Relaxed structures from a DFT study of BCl3 adsorbed on Rh(111)

They can include metastable forms and reference structures, such as a clean host or a free molecule. Learned potentials proposed many of the starting structures, and made any amorphous part.

A slab (BCl3Rh64), relaxed in rev-vdW-DF2 with the first 32 atoms held:
68
Lattice="10.7803 0 0 -5.3901 9.336 0 0 0 22.5" pbc="T T F"
Rh 0 1.556 6
Rh 2.695 1.556 6
Rh 5.39 1.556 6
Rh 8.085 1.556 6
Rh -1.347 3.89 6
Rh 1.347 3.89 6
Rh 4.043 3.89 6
Rh 6.738 3.89 6
Rh -2.695 6.224 6
Rh 0 6.224 6
Rh 2.695 6.224 6
Rh 5.39 6.224 6
Rh -4.043 8.558 6
Rh -1.348 8.558 6
Rh 1.348 8.558 6
Rh 4.043 8.558 6
Rh 1.347 0.778 8.2
Rh 4.043 0.778 8.2
Rh 6.738 0.778 8.2
Rh 9.433 0.778 8.2
Rh 0 3.112 8.2
Rh 2.695 3.112 8.2
Rh 5.39 3.112 8.2
Rh 8.085 3.112 8.2
Rh -1.347 5.446 8.2
Rh 1.347 5.446 8.2
Rh 4.043 5.446 8.2
Rh 6.738 5.446 8.2
Rh -2.695 7.78 8.2
Rh 0 7.78 8.2
Rh 2.695 7.78 8.2
Rh 5.39 7.78 8.2
Rh 2.689 0.002 10.358
Rh 5.398 0.002 10.373
Rh 8.079 0.003 10.42
Rh 10.762 0.002 10.373
Rh 1.337 2.334 10.356
Rh 4.044 2.333 10.354
Rh 6.74 2.327 10.373
Rh 9.421 2.328 10.374
Rh -0.008 4.673 10.357
Rh 2.69 4.677 10.356
Rh 5.386 4.673 10.358
Rh 8.08 4.668 10.356
Rh -1.35 7.006 10.356
Rh 1.347 7.015 10.374
Rh 4.032 7.017 10.373
Rh 6.729 7.007 10.355
Rh 0.027 1.579 12.514
Rh 2.685 1.566 12.521
Rh 5.342 1.584 12.518
Rh -1.348 3.912 12.516
Rh 1.343 3.893 12.523
Rh 4.029 3.894 12.521
Rh 6.722 3.913 12.515
Rh -2.704 6.229 12.525
Rh -0.019 6.214 12.516
Rh 2.688 6.189 12.514
Rh 5.393 6.211 12.517
Rh -4.03 8.562 12.517
Rh -1.375 8.56 12.515
Rh 8.074 1.598 12.633
Rh 1.306 8.547 12.633
Rh 4.072 8.541 12.645
B 8.082 0 14.352
Cl 8.079 1.77 15.056
Cl 1.156 8.453 15.056
Cl 4.223 8.452 15.066

A slab (BCl3Rh64), relaxed in rev-vdW-DF2 with the first 32 atoms held:
68
Lattice="10.7803 0 0 -5.3901 9.336 0 0 0 22.5" pbc="T T F"
Rh 0 1.556 6
Rh 2.695 1.556 6
Rh 5.39 1.556 6
Rh 8.085 1.556 6
Rh -1.347 3.89 6
Rh 1.347 3.89 6
Rh 4.043 3.89 6
Rh 6.738 3.89 6
Rh -2.695 6.224 6
Rh 0 6.224 6
Rh 2.695 6.224 6
Rh 5.39 6.224 6
Rh -4.043 8.558 6
Rh -1.348 8.558 6
Rh 1.348 8.558 6
Rh 4.043 8.558 6
Rh 1.347 0.778 8.2
Rh 4.043 0.778 8.2
Rh 6.738 0.778 8.2
Rh 9.433 0.778 8.2
Rh 0 3.112 8.2
Rh 2.695 3.112 8.2
Rh 5.39 3.112 8.2
Rh 8.085 3.112 8.2
Rh -1.347 5.446 8.2
Rh 1.347 5.446 8.2
Rh 4.043 5.446 8.2
Rh 6.738 5.446 8.2
Rh -2.695 7.78 8.2
Rh 0 7.78 8.2
Rh 2.695 7.78 8.2
Rh 5.39 7.78 8.2
Rh -1.345 2.337 10.346
Rh 6.731 2.342 10.347
Rh 2.685 9.333 10.347
Rh 2.69 0.005 10.366
Rh 5.388 0.013 10.38
Rh 10.763 0.001 10.378
Rh 1.344 2.335 10.363
Rh 4.059 2.329 10.397
Rh -0.026 4.657 10.399
Rh 2.69 4.671 10.362
Rh 5.387 4.674 10.363
Rh 8.085 4.663 10.378
Rh -1.354 7.004 10.364
Rh 1.339 7.005 10.363
Rh 4.034 7.029 10.398
Rh 6.731 7.006 10.366
Rh 0.029 1.564 12.509
Rh 2.688 1.559 12.535
Rh 8.078 1.564 12.468
Rh 1.354 3.895 12.534
Rh 4.026 3.909 12.532
Rh 6.702 3.926 12.51
Rh -2.705 6.241 12.532
Rh -0.011 6.224 12.529
Rh 2.68 6.218 12.528
Rh 5.381 6.232 12.534
Rh 1.322 8.528 12.514
Rh -4.043 8.559 12.527
Rh -1.364 8.559 12.525
Rh 5.399 1.566 12.629
Rh -1.359 3.875 12.632
Rh 4.018 8.576 12.634
B 8.068 1.569 14.505
Cl 8.996 0.015 15.04
Cl 6.261 1.546 15.043
Cl 8.951 3.149 15.04

A slab (BCl3Rh64), relaxed in rev-vdW-DF2 with the first 32 atoms held:
68
Lattice="10.7803 0 0 -5.3901 9.336 0 0 0 22.5" pbc="T T F"
Rh 0 1.556 6
Rh 2.695 1.556 6
Rh 5.39 1.556 6
Rh 8.085 1.556 6
Rh -1.347 3.89 6
Rh 1.347 3.89 6
Rh 4.043 3.89 6
Rh 6.738 3.89 6
Rh -2.695 6.224 6
Rh 0 6.224 6
Rh 2.695 6.224 6
Rh 5.39 6.224 6
Rh -4.043 8.558 6
Rh -1.348 8.558 6
Rh 1.348 8.558 6
Rh 4.043 8.558 6
Rh 1.347 0.778 8.2
Rh 4.043 0.778 8.2
Rh 6.738 0.778 8.2
Rh 9.433 0.778 8.2
Rh 0 3.112 8.2
Rh 2.695 3.112 8.2
Rh 5.39 3.112 8.2
Rh 8.085 3.112 8.2
Rh -1.347 5.446 8.2
Rh 1.347 5.446 8.2
Rh 4.043 5.446 8.2
Rh 6.738 5.446 8.2
Rh -2.695 7.78 8.2
Rh 0 7.78 8.2
Rh 2.695 7.78 8.2
Rh 5.39 7.78 8.2
Rh 1.339 2.345 10.365
Rh 4.036 2.337 10.359
Rh 6.734 2.335 10.359
Rh 9.426 2.34 10.366
Rh -2.696 4.674 10.363
Rh -0.002 4.674 10.358
Rh 2.686 4.678 10.369
Rh 5.384 4.674 10.361
Rh -1.348 7.006 10.358
Rh 1.335 7.001 10.386
Rh 4.016 6.997 10.393
Rh 6.733 7.004 10.367
Rh -2.693 9.331 10.366
Rh -0.002 9.333 10.369
Rh 2.672 9.324 10.395
Rh 5.375 9.334 10.362
Rh -0.006 1.558 12.528
Rh 2.68 1.56 12.526
Rh 5.375 1.589 12.516
Rh 8.093 1.579 12.527
Rh -1.355 3.905 12.533
Rh 1.338 3.872 12.523
Rh 4.053 3.877 12.517
Rh 6.736 3.897 12.525
Rh -2.695 6.227 12.531
Rh 5.407 6.23 12.529
Rh -4.053 8.566 12.529
Rh -1.382 8.574 12.528
Rh 4.055 8.573 12.529
Rh -0.002 6.23 12.608
Rh 2.72 6.206 12.594
Rh 1.333 8.605 12.591
B 0.457 6.507 14.628
Cl 2.22 5.795 14.936
Cl 0.656 8.405 14.917
Cl -0.763 5.784 15.737

A slab (BCl3Rh64), relaxed in rev-vdW-DF2 with the first 32 atoms held:
68
Lattice="10.7803 0 0 -5.3901 9.336 0 0 0 22.5" pbc="T T F"
Rh 0 1.556 6
Rh 2.695 1.556 6
Rh 5.39 1.556 6
Rh 8.085 1.556 6
Rh -1.347 3.89 6
Rh 1.347 3.89 6
Rh 4.043 3.89 6
Rh 6.738 3.89 6
Rh -2.695 6.224 6
Rh 0 6.224 6
Rh 2.695 6.224 6
Rh 5.39 6.224 6
Rh -4.043 8.558 6
Rh -1.348 8.558 6
Rh 1.348 8.558 6
Rh 4.043 8.558 6
Rh 1.347 0.778 8.2
Rh 4.043 0.778 8.2
Rh 6.738 0.778 8.2
Rh 9.433 0.778 8.2
Rh 0 3.112 8.2
Rh 2.695 3.112 8.2
Rh 5.39 3.112 8.2
Rh 8.085 3.112 8.2
Rh -1.347 5.446 8.2
Rh 1.347 5.446 8.2
Rh 4.043 5.446 8.2
Rh 6.738 5.446 8.2
Rh -2.695 7.78 8.2
Rh 0 7.78 8.2
Rh 2.695 7.78 8.2
Rh 5.39 7.78 8.2
Rh -0.003 0.008 10.358
Rh 2.689 0.012 10.369
Rh 5.38 0.009 10.355
Rh 8.079 0.003 10.357
Rh -1.347 2.336 10.357
Rh 1.353 2.346 10.405
Rh 6.725 2.337 10.357
Rh 4.033 2.355 10.406
Rh 0.003 4.667 10.368
Rh 2.7 4.661 10.404
Rh 5.386 4.671 10.357
Rh 8.077 4.667 10.358
Rh -1.352 7.005 10.352
Rh 1.346 7 10.353
Rh 4.035 7 10.357
Rh 6.729 7.002 10.357
Rh -0.043 1.541 12.522
Rh 5.421 1.534 12.523
Rh 8.078 1.557 12.524
Rh -1.38 3.893 12.517
Rh 6.74 3.888 12.516
Rh -2.707 6.225 12.523
Rh -0.024 6.248 12.513
Rh 5.382 6.239 12.514
Rh 2.682 6.275 12.519
Rh -4.062 8.543 12.516
Rh -1.348 8.539 12.512
Rh 1.341 8.564 12.52
Rh 4.032 8.565 12.525
Rh 2.686 1.509 12.589
Rh 1.293 3.915 12.609
Rh 4.035 3.89 12.7
B 2.924 3.309 14.456
Cl 2.879 1.533 15.036
Cl 1.371 4.167 15.048
Cl 4.469 4.19 15.117

A slab (BCl3Rh64), relaxed in rev-vdW-DF2 with the first 32 atoms held:
68
Lattice="10.7803 0 0 -5.3901 9.336 0 0 0 22.5" pbc="T T F"
Rh 0 1.556 6
Rh 2.695 1.556 6
Rh 5.39 1.556 6
Rh 8.085 1.556 6
Rh -1.347 3.89 6
Rh 1.347 3.89 6
Rh 4.043 3.89 6
Rh 6.738 3.89 6
Rh -2.695 6.224 6
Rh 0 6.224 6
Rh 2.695 6.224 6
Rh 5.39 6.224 6
Rh -4.043 8.558 6
Rh -1.348 8.558 6
Rh 1.348 8.558 6
Rh 4.043 8.558 6
Rh 1.347 0.778 8.2
Rh 4.043 0.778 8.2
Rh 6.738 0.778 8.2
Rh 9.433 0.778 8.2
Rh 0 3.112 8.2
Rh 2.695 3.112 8.2
Rh 5.39 3.112 8.2
Rh 8.085 3.112 8.2
Rh -1.347 5.446 8.2
Rh 1.347 5.446 8.2
Rh 4.043 5.446 8.2
Rh 6.738 5.446 8.2
Rh -2.695 7.78 8.2
Rh 0 7.78 8.2
Rh 2.695 7.78 8.2
Rh 5.39 7.78 8.2
Rh 2.689 0.004 10.357
Rh 5.388 0.008 10.357
Rh 8.081 0.002 10.358
Rh 10.771 0.009 10.357
Rh 1.335 2.338 10.355
Rh 4.044 2.337 10.353
Rh 6.746 2.334 10.404
Rh 9.409 2.332 10.406
Rh -0.013 4.667 10.369
Rh 2.691 4.67 10.352
Rh 5.393 4.666 10.368
Rh 8.077 4.657 10.405
Rh -1.356 7 10.358
Rh 1.343 7.01 10.357
Rh 4.039 7.009 10.358
Rh 6.736 7 10.357
Rh 0.035 1.541 12.523
Rh 5.34 1.542 12.519
Rh 2.687 1.559 12.52
Rh 1.364 3.9 12.512
Rh 4.01 3.899 12.513
Rh 0.003 6.249 12.516
Rh 2.688 6.234 12.522
Rh -2.704 6.269 12.522
Rh 5.372 6.25 12.517
Rh -4.048 8.564 12.524
Rh -1.359 8.564 12.525
Rh 1.33 8.557 12.514
Rh 4.045 8.557 12.516
Rh -1.311 3.921 12.59
Rh 6.69 3.925 12.611
Rh 8.082 1.562 12.698
B 8.024 2.826 14.45
Cl -1.241 3.748 15.037
Cl 6.503 3.739 15.048
Cl 8.03 1.045 15.112
